Relaxed surfaces of GeSi17C18 (Cm)

Miller indices refer to the conventional cell with roughly a = 5.3 Å, b = 9.2 Å, c = 15.1 Å, beta = 96.7°. A slab's termination, or an adsorbate's site, needn't be the most stable one. Unless it was free, the lattice is the bulk crystal's, which may come from another functional.

A (010) slab (54 C, 3 Ge and 51 Si atoms), relaxed in r2SCAN+rVV10 with the first 36 atoms held:
108
Lattice="5.2973 0 0 1.7658 15.0182 0 0 0 26.1372" pbc="T T F"
Si 2.649 0.006 11.542
Si 0.887 2.518 11.55
C 4.417 3.132 11.537
Si 4.415 5.01 11.54
C 0.883 5.629 11.542
Si 0.883 7.507 11.542
C 4.415 8.127 11.542
Si 4.415 9.999 11.542
C 2.652 10.616 11.547
Si 2.652 12.495 11.549
C 4.414 13.135 11.542
C 0.912 0.65 11.593
C 3.561 0.65 13.02
Si 5.297 0.006 13.071
Si 3.536 2.518 13.063
C 1.769 3.132 13.076
Si 1.767 5.01 13.073
C 3.532 5.629 13.07
Si 3.532 7.507 13.071
C 1.766 8.127 13.071
Si 1.766 9.999 13.071
C 5.3 10.616 13.066
Si 5.301 12.495 13.064
C 1.766 13.135 13.071
Ge 2.649 -0.001 14.6
C 0.824 0.65 14.6
Si 0.874 2.518 14.6
C 4.409 3.131 14.6
Si 4.412 5.009 14.6
C 0.881 5.629 14.6
Si 6.179 7.507 14.6
C 4.414 8.133 14.6
Si 4.414 10.009 14.6
C 2.643 10.617 14.6
Si 2.641 12.495 14.6
C 4.414 13.066 14.6
C 3.545 0.655 6.854
C 3.535 5.702 6.939
C 1.767 8.154 6.879
C 1.762 13.198 6.939
C 1.793 3.2 6.95
C 5.315 10.687 6.966
Si 3.36 2.39 7.107
Si 1.947 4.929 7.121
Si 3.362 7.425 7.147
Si 1.59 9.888 7.119
Si 5.474 12.419 7.128
Si 6.898 14.931 7.105
Si 2.659 0.011 8.355
C 0.927 0.673 8.363
Si 0.877 2.533 8.401
C 4.417 3.141 8.426
Si 4.418 5.021 8.405
C 0.877 5.643 8.444
Si 0.891 7.516 8.389
Si 4.405 10.019 8.422
C 2.655 10.637 8.429
Si 2.653 12.512 8.398
C 4.406 13.152 8.442
C 4.434 8.153 8.451
Ge 0.003 0 9.994
C 3.457 0.638 9.97
Si 3.512 2.51 10.002
C 1.742 3.124 9.996
Si 1.768 5.006 10.006
C 3.545 5.62 9.996
Si 3.531 7.503 10.007
C 1.757 8.124 9.99
Si 1.755 10.003 10.007
C 5.276 10.616 10.002
Si 5.295 12.497 10.006
C 1.781 13.063 9.995
Si 3.525 2.51 16.148
C 1.75 3.125 16.139
Si 1.77 5.006 16.132
C 3.545 5.62 16.144
Si 3.53 7.502 16.132
Si 1.754 9.996 16.133
C 5.283 10.617 16.144
Si 5.306 12.498 16.145
C 1.782 13.131 16.15
Si 0.006 0.002 16.153
C 3.553 0.639 16.22
C 1.756 8.12 16.151
C 0.934 0.67 17.673
Si 0.876 2.532 17.719
C 4.414 3.143 17.724
Si 4.415 5.022 17.739
C 0.872 5.646 17.692
Si 0.888 7.516 17.749
C 4.43 8.151 17.687
Si 4.4 10.015 17.715
C 2.65 10.64 17.701
Si 2.653 12.517 17.739
C 4.409 13.153 17.709
Si 2.667 0.015 17.782
Si 3.34 2.401 19.043
Si 1.935 4.93 19.016
Si 3.358 7.424 18.993
Si 1.588 9.892 19.019
Si 5.46 12.403 19.03
Ge 6.932 14.949 19.104
C 1.77 3.202 19.183
C 3.526 5.7 19.202
C 5.304 10.672 19.176
C 1.771 13.133 19.237
C 3.465 0.664 19.339
C 1.766 8.158 19.257

A (010) slab (54 C, 3 Ge and 51 Si atoms), relaxed in r2SCAN+rVV10:
108
Lattice="5.2973 0 0 1.7658 15.0182 0 0 0 26.2345" pbc="T T F"
C 3.572 0.692 6.759
C 1.774 8.148 6.912
C 1.787 3.195 6.99
C 3.535 5.698 6.975
C 5.319 10.668 6.983
C 1.762 13.205 6.971
Si 3.371 2.41 7.111
Si 1.596 9.88 7.148
Si 5.486 12.398 7.138
Si 6.893 14.941 7.113
Si 1.943 4.925 7.157
Si 3.367 7.421 7.181
Ge 2.667 0.018 8.383
C 0.848 0.673 8.446
Si 0.866 2.536 8.442
Si 4.418 5.024 8.443
Si 0.895 7.514 8.422
Si 2.648 12.517 8.434
C 4.411 3.148 8.46
C 0.878 5.644 8.481
C 4.438 8.156 8.486
Si 4.409 10.023 8.453
C 2.652 10.64 8.462
C 4.415 13.094 8.462
Si 0.014 0.005 10.019
C 3.564 0.646 10.048
Si 3.527 2.515 10.039
C 1.754 3.127 10.024
Si 1.776 5.008 10.04
C 3.55 5.625 10.033
Si 3.539 7.506 10.044
C 1.764 8.124 10.02
Si 1.759 9.999 10.038
C 5.288 10.622 10.035
Si 5.314 12.504 10.04
C 1.789 13.135 10.025
C 0.921 0.651 11.513
Si 2.665 0.01 11.557
Si 0.888 2.52 11.563
C 4.413 3.129 11.575
Si 4.419 5.012 11.574
C 0.892 5.63 11.576
Si 0.895 7.511 11.569
C 4.422 8.131 11.577
Si 4.418 10.006 11.573
C 2.65 10.62 11.567
Si 2.659 12.503 11.563
C 4.427 13.139 11.572
Ge 0.014 0.002 13.117
C 3.477 0.647 13.117
Si 3.521 2.516 13.117
C 1.754 3.128 13.117
Si 1.77 5.008 13.117
C 3.54 5.628 13.117
Si 3.539 7.508 13.117
C 1.77 8.132 13.117
Si 1.765 10.009 13.117
C 5.289 10.62 13.117
Si 5.3 12.5 13.117
C 1.781 13.068 13.117
Si 2.665 0.01 14.678
C 0.921 0.651 14.721
Si 0.888 2.52 14.672
C 4.413 3.129 14.659
Si 4.419 5.012 14.66
C 0.892 5.63 14.659
Si 0.895 7.511 14.666
C 4.422 8.131 14.658
Si 4.418 10.006 14.662
C 2.65 10.62 14.667
Si 2.659 12.503 14.672
C 4.427 13.139 14.663
Si 0.014 0.005 16.215
C 3.564 0.646 16.187
Si 3.527 2.515 16.195
C 1.754 3.127 16.211
Si 1.776 5.008 16.194
C 3.55 5.625 16.202
Si 3.539 7.506 16.19
C 1.764 8.124 16.215
Si 1.759 9.999 16.197
C 5.288 10.622 16.2
Si 5.314 12.504 16.194
C 1.789 13.135 16.21
C 4.438 8.156 17.749
C 0.848 0.673 17.788
Si 0.866 2.536 17.792
C 4.411 3.148 17.774
Si 4.418 5.024 17.792
C 0.878 5.644 17.754
Si 0.895 7.514 17.812
Si 4.409 10.023 17.781
C 2.652 10.64 17.772
Si 2.648 12.517 17.801
C 4.415 13.094 17.772
Ge 2.667 0.018 17.851
Si 3.371 2.41 19.124
Si 1.943 4.925 19.078
Si 3.367 7.421 19.053
Si 1.596 9.88 19.086
Si 5.486 12.398 19.096
Si 6.893 14.941 19.122
C 1.787 3.195 19.245
C 3.535 5.698 19.259
C 1.774 8.148 19.323
C 5.319 10.668 19.252
C 1.762 13.205 19.264
C 3.572 0.692 19.476

A (010) slab (90 C, 5 Ge and 85 Si atoms), relaxed in r2SCAN+rVV10 with the first 61 atoms held:
180
Lattice="5.2973 0 0 1.7658 15.0182 0 0 0 35.3117" pbc="T T F"
Ge 2.649 -0.001 14.6
C 0.824 0.65 14.6
Si 0.874 2.518 14.6
C 4.409 3.131 14.6
Si 4.412 5.009 14.6
C 0.881 5.629 14.6
Si 6.179 7.507 14.6
C 4.414 8.133 14.6
Si 4.414 10.009 14.6
C 2.643 10.617 14.6
Si 2.641 12.495 14.6
C 4.414 13.066 14.6
Si 5.297 0.006 16.129
Si 3.536 2.518 16.137
C 1.769 3.132 16.124
Si 1.767 5.01 16.127
C 3.532 5.629 16.13
Si 3.532 7.507 16.129
C 1.766 8.127 16.129
Si 1.766 9.999 16.129
C 5.3 10.616 16.134
Si 5.301 12.495 16.136
C 1.766 13.135 16.129
C 3.561 0.65 16.18
C 0.912 0.65 17.607
Si 2.649 0.006 17.658
Si 0.887 2.518 17.65
C 4.417 3.132 17.663
Si 4.415 5.01 17.66
C 0.883 5.629 17.658
Si 0.883 7.507 17.658
C 4.415 8.127 17.658
Si 4.415 9.999 17.658
C 2.652 10.616 17.653
Si 2.652 12.495 17.651
C 4.414 13.135 17.658
Ge 0 -0.001 19.187
C 3.473 0.65 19.187
Si 3.523 2.518 19.187
C 1.761 3.131 19.187
Si 1.764 5.009 19.187
C 3.53 5.629 19.187
Si 3.53 7.507 19.187
C 1.766 8.133 19.187
Si 1.766 10.009 19.187
C 5.292 10.617 19.187
Si 5.289 12.495 19.187
C 1.766 13.066 19.187
Si 2.649 0.006 20.716
Si 0.887 2.518 20.724
C 4.417 3.132 20.712
Si 4.415 5.01 20.715
C 0.883 5.629 20.717
Si 0.883 7.507 20.716
C 4.415 8.127 20.716
Si 4.415 9.999 20.716
C 2.652 10.616 20.721
Si 2.652 12.495 20.723
C 4.414 13.135 20.716
C 0.912 0.65 20.767
C 3.561 0.65 22.194
C 3.546 0.66 6.814
C 1.769 8.158 6.85
C 1.793 3.205 6.916
C 3.536 5.707 6.909
C 5.316 10.689 6.937
C 1.762 13.201 6.906
Si 3.361 2.395 7.069
Si 1.947 4.934 7.09
Si 3.363 7.43 7.118
Si 1.591 9.891 7.089
Si 5.474 12.421 7.096
Si 6.898 14.934 7.066
Si 2.659 0.014 8.313
C 0.928 0.677 8.324
Si 0.877 2.537 8.365
C 4.417 3.145 8.39
Si 4.419 5.025 8.374
C 0.878 5.647 8.415
Si 0.892 7.519 8.359
C 4.436 8.157 8.423
Si 4.405 10.022 8.394
C 2.655 10.641 8.398
Si 2.654 12.516 8.364
C 4.406 13.155 8.408
C 3.461 0.643 9.925
Ge 0.005 0.005 9.955
Si 3.51 2.513 9.964
C 1.742 3.128 9.962
Si 1.77 5.008 9.977
C 3.545 5.625 9.966
Si 3.534 7.508 9.98
C 1.76 8.128 9.958
Si 1.755 10.007 9.977
C 5.277 10.62 9.973
Si 5.295 12.501 9.974
C 1.781 13.069 9.96
Si 2.656 0.01 11.488
Si 0.886 2.521 11.513
C 4.409 3.129 11.497
Si 4.414 5.012 11.505
C 0.888 5.63 11.513
Si 0.89 7.511 11.505
C 4.417 8.13 11.515
Si 4.414 10.005 11.513
C 2.646 10.619 11.514
Si 2.651 12.503 11.512
C 4.419 13.139 11.509
C 0.914 0.652 11.552
Si 0.004 0.006 13.049
C 3.558 0.648 12.994
Si 3.534 2.517 13.044
Si 5.301 12.499 13.048
C 1.761 3.129 13.059
Si 1.766 5.01 13.057
C 3.538 5.626 13.055
Si 3.535 7.507 13.056
C 1.764 8.126 13.055
Si 1.764 10.001 13.055
C 5.294 10.618 13.053
C 1.772 13.135 13.055
Si 0.006 0.006 22.265
Si 3.534 2.518 22.253
C 1.761 3.129 22.265
Si 1.765 5.01 22.262
C 3.537 5.627 22.259
Si 3.534 7.508 22.259
C 1.764 8.127 22.26
Si 1.764 10.002 22.26
C 5.294 10.618 22.253
Si 5.301 12.5 22.256
C 1.772 13.135 22.263
Ge 2.664 0.01 23.818
C 0.827 0.65 23.816
Si 0.873 2.519 23.808
C 4.401 3.127 23.811
Si 4.41 5.01 23.806
C 0.883 5.63 23.802
Si 0.887 7.512 23.808
C 4.415 8.136 23.799
Si 4.413 10.014 23.801
C 2.638 10.622 23.806
Si 2.642 12.505 23.813
C 4.421 13.074 23.808
C 1.75 3.129 25.345
Si 1.77 5.009 25.334
C 3.544 5.625 25.347
Si 3.532 7.507 25.332
Si 1.753 10.001 25.336
C 5.283 10.621 25.345
Si 0.011 0.007 25.365
C 3.56 0.645 25.435
Si 3.524 2.514 25.358
C 1.758 8.125 25.355
Si 5.308 12.502 25.351
C 1.783 13.137 25.36
C 0.937 0.675 26.885
Si 0.876 2.537 26.927
C 4.415 3.149 26.932
Si 4.416 5.027 26.942
C 0.873 5.65 26.894
C 4.431 8.155 26.888
Si 4.4 10.019 26.916
C 2.651 10.644 26.905
Si 2.656 12.521 26.947
C 4.411 13.158 26.916
Si 2.67 0.019 26.995
Si 0.889 7.52 26.952
Si 1.936 4.936 28.219
Si 3.359 7.429 28.194
Si 1.589 9.896 28.222
Si 5.461 12.405 28.236
Si 3.341 2.407 28.252
Ge 6.935 14.954 28.315
C 1.771 3.208 28.39
C 3.527 5.706 28.404
C 5.304 10.674 28.378
C 1.772 13.137 28.444
C 3.468 0.67 28.549
C 1.767 8.162 28.46

A (010) slab (90 C, 5 Ge and 85 Si atoms), relaxed in r2SCAN+rVV10 with the first 60 atoms held:
180
Lattice="5.2973 0 0 1.7658 15.0182 0 0 0 35.409" pbc="T T F"
Si 2.649 0.006 14.646
C 4.417 3.132 14.642
Si 4.415 5.01 14.645
C 0.883 5.629 14.647
Si 0.883 7.507 14.646
C 4.415 8.127 14.646
Si 4.415 9.999 14.646
C 4.414 13.135 14.646
C 0.912 0.65 14.697
Si 0.887 2.518 14.654
C 2.652 10.616 14.651
Si 2.652 12.495 14.653
C 3.561 0.65 16.124
Si 5.297 0.006 16.175
Si 3.536 2.518 16.168
C 1.769 3.132 16.18
Si 1.767 5.01 16.177
C 3.532 5.629 16.175
Si 3.532 7.507 16.176
C 1.766 8.127 16.176
Si 1.766 9.999 16.175
C 5.3 10.616 16.171
Si 5.301 12.495 16.169
C 1.766 13.135 16.175
Ge 2.649 -0.001 17.704
C 0.824 0.65 17.704
Si 0.874 2.518 17.704
C 4.409 3.131 17.704
Si 4.412 5.009 17.704
C 0.881 5.629 17.704
Si 6.179 7.507 17.704
C 4.414 8.133 17.704
Si 4.414 10.009 17.704
C 2.643 10.617 17.704
Si 2.641 12.495 17.704
C 4.414 13.066 17.704
Si 5.297 0.006 19.234
Si 3.536 2.518 19.241
C 1.769 3.132 19.229
Si 1.767 5.01 19.232
C 3.532 5.629 19.234
Si 3.532 7.507 19.233
C 1.766 8.127 19.233
Si 1.766 9.999 19.233
C 5.3 10.616 19.238
Si 5.301 12.495 19.24
C 1.766 13.135 19.234
C 3.561 0.65 19.285
C 0.912 0.65 20.712
Si 2.649 0.006 20.763
Si 0.887 2.518 20.755
C 4.417 3.132 20.767
Si 4.415 5.01 20.764
C 0.883 5.629 20.762
Si 0.883 7.507 20.763
C 4.415 8.127 20.763
Si 4.415 9.999 20.763
C 2.652 10.616 20.758
Si 2.652 12.495 20.756
C 4.414 13.135 20.763
C 3.566 0.692 6.738
C 1.768 8.146 6.895
C 1.781 3.195 6.972
C 3.529 5.697 6.959
C 5.313 10.666 6.966
C 1.755 13.204 6.951
Si 3.366 2.409 7.092
Si 1.937 4.924 7.14
Si 1.589 9.878 7.132
Si 5.479 12.396 7.12
Si 6.887 14.94 7.092
Si 3.362 7.42 7.165
Ge 2.66 0.017 8.362
C 0.842 0.672 8.425
Si 0.861 2.536 8.423
C 4.406 3.147 8.441
Si 4.412 5.023 8.425
Si 0.889 7.513 8.406
Si 4.403 10.023 8.436
C 2.646 10.639 8.444
Si 2.641 12.516 8.415
C 4.408 13.093 8.443
C 0.872 5.643 8.464
C 4.433 8.155 8.469
Si 0.007 0.005 9.998
C 3.558 0.645 10.026
Si 3.523 2.515 10.02
C 1.749 3.127 10.006
Si 1.77 5.007 10.023
C 3.544 5.625 10.017
Si 3.533 7.506 10.028
C 1.758 8.123 10.003
Si 1.754 9.998 10.02
C 5.283 10.621 10.018
Si 5.307 12.503 10.021
C 1.781 13.134 10.006
Si 2.658 0.01 11.534
C 0.915 0.651 11.49
Si 0.885 2.519 11.545
C 2.645 10.619 11.548
Si 2.652 12.502 11.544
C 4.409 3.129 11.555
Si 4.413 5.011 11.558
C 0.886 5.63 11.559
Si 0.889 7.511 11.552
C 4.416 8.13 11.561
Si 4.413 10.005 11.557
C 4.42 13.139 11.552
Ge 0.007 0.001 13.093
C 3.47 0.646 13.092
Si 3.521 2.517 13.098
C 1.753 3.128 13.101
Si 1.763 5.009 13.102
C 3.535 5.627 13.103
Si 3.533 7.508 13.102
C 1.764 8.131 13.101
Si 1.764 10.009 13.101
C 5.285 10.618 13.103
Si 5.29 12.499 13.099
C 1.773 13.066 13.1
Ge 0.007 0.001 22.316
C 3.47 0.646 22.317
Si 3.521 2.517 22.311
C 1.753 3.128 22.308
Si 1.763 5.009 22.307
C 3.535 5.627 22.306
Si 3.533 7.508 22.307
C 1.764 8.131 22.308
Si 1.764 10.009 22.308
C 5.285 10.618 22.306
Si 5.29 12.499 22.31
C 1.773 13.066 22.309
C 0.886 5.63 23.85
C 4.416 8.13 23.848
Si 2.658 0.01 23.875
C 0.915 0.651 23.919
Si 0.885 2.519 23.864
C 4.409 3.129 23.854
Si 4.413 5.011 23.851
Si 0.889 7.511 23.857
Si 4.413 10.005 23.852
C 2.645 10.619 23.86
Si 2.652 12.502 23.865
C 4.42 13.139 23.857
Si 0.007 0.005 25.411
C 3.558 0.645 25.383
Si 3.523 2.515 25.389
C 1.749 3.127 25.403
Si 1.77 5.007 25.386
C 3.544 5.625 25.392
Si 3.533 7.506 25.381
C 1.758 8.123 25.406
Si 1.754 9.998 25.389
C 5.283 10.621 25.391
Si 5.307 12.503 25.388
C 1.781 13.134 25.403
C 0.872 5.643 26.945
C 4.433 8.155 26.94
Ge 2.66 0.017 27.047
C 0.842 0.672 26.984
Si 0.861 2.536 26.986
C 4.406 3.147 26.968
Si 4.412 5.023 26.984
Si 0.889 7.513 27.003
Si 4.403 10.023 26.973
C 2.646 10.639 26.965
Si 2.641 12.516 26.994
C 4.408 13.093 26.966
Si 3.362 7.42 28.244
Si 3.366 2.409 28.317
Si 1.937 4.924 28.269
Si 1.589 9.878 28.277
Si 5.479 12.396 28.289
Si 6.887 14.94 28.317
C 1.781 3.195 28.437
C 5.313 10.666 28.443
C 3.529 5.697 28.45
C 1.768 8.146 28.514
C 1.755 13.204 28.458
C 3.566 0.692 28.671
